Relaxed structures: Al0.625Ga0.375N/AlN on GaN(0001)

Each layer is strained to the substrate's lattice, and an alloy is one quasirandom cell.

A superlattice of the two layers (Al38Ga10N48), relaxed in r2SCAN:
96
Lattice="6.364 0 0 -3.182 5.5114 0 0 0 29.7234" pbc="T T T"
N 0 1.794 0.648
N 3.182 1.794 0.648
N -1.591 4.638 0.634
N 1.591 4.638 0.634
Al 1.591 0.924 1.233
Al 4.773 0.924 1.233
Ga 0 3.673 1.222
Ga 3.182 3.673 1.222
N 1.591 0.96 3.148
N 4.773 0.96 3.148
N 0 3.639 3.178
N 3.182 3.639 3.178
Al 0 1.835 3.736
Al 3.182 1.835 3.736
Ga -1.591 4.6 3.758
Ga 1.591 4.6 3.758
N 0 1.878 5.639
N 3.182 1.878 5.639
N -1.591 4.556 5.728
N 1.591 4.556 5.728
Ga 1.591 0.929 6.263
Ga 4.773 0.929 6.263
Al 0 3.668 6.273
Al 3.182 3.668 6.273
N 1.591 0.925 8.224
N 4.773 0.925 8.224
N 0 3.667 8.182
N 3.182 3.667 8.182
Al -1.591 4.592 8.738
Al 1.591 4.592 8.738
Al 0 1.838 8.761
Al 3.182 1.838 8.761
N -1.591 4.634 10.636
N 1.591 4.634 10.636
N 0 1.796 10.658
N 3.182 1.796 10.658
Al 1.591 0.924 11.236
Al 4.773 0.924 11.236
Ga 0 3.672 11.233
Ga 3.182 3.672 11.233
N 1.591 0.961 13.15
N 4.773 0.961 13.15
N 0 3.635 13.189
N 3.182 3.635 13.189
Al 0 1.829 13.748
Al 3.182 1.829 13.748
Ga -1.591 4.602 13.76
Ga 1.591 4.602 13.76
N 0 1.832 15.658
N 3.182 1.832 15.658
N -1.591 4.594 15.722
N 1.591 4.594 15.722
Al 1.591 0.924 16.234
Al 4.773 0.924 16.234
Al 0 3.666 16.239
Al 3.182 3.666 16.239
N 1.591 0.922 18.131
N 4.773 0.922 18.131
N 0 3.668 18.134
N 3.182 3.668 18.134
Al 0 1.836 18.688
Al 3.182 1.836 18.688
Al -1.591 4.592 18.678
Al 1.591 4.592 18.678
N 0 1.835 20.582
N 3.182 1.835 20.582
N -1.591 4.592 20.576
N 1.591 4.592 20.576
Al 1.591 0.916 21.131
Al 4.773 0.916 21.131
Al 0 3.674 21.128
Al 3.182 3.674 21.128
N 1.591 0.916 23.026
N 4.773 0.916 23.026
N 0 3.674 23.024
N 3.182 3.674 23.024
Al 0 1.836 23.573
Al 3.182 1.836 23.573
Al -1.591 4.591 23.577
Al 1.591 4.591 23.577
N 0 1.837 25.468
N 3.182 1.837 25.468
N -1.591 4.591 25.473
N 1.591 4.591 25.473
Al 1.591 0.919 26.017
Al 4.773 0.919 26.017
Al 0 3.672 26.025
Al 3.182 3.672 26.025
N 1.591 0.92 27.91
N 4.773 0.92 27.91
N 0 3.671 27.922
N 3.182 3.671 27.922
Al 0 1.831 28.469
Al 3.182 1.831 28.469
Al -1.591 4.597 28.463
Al 1.591 4.597 28.463
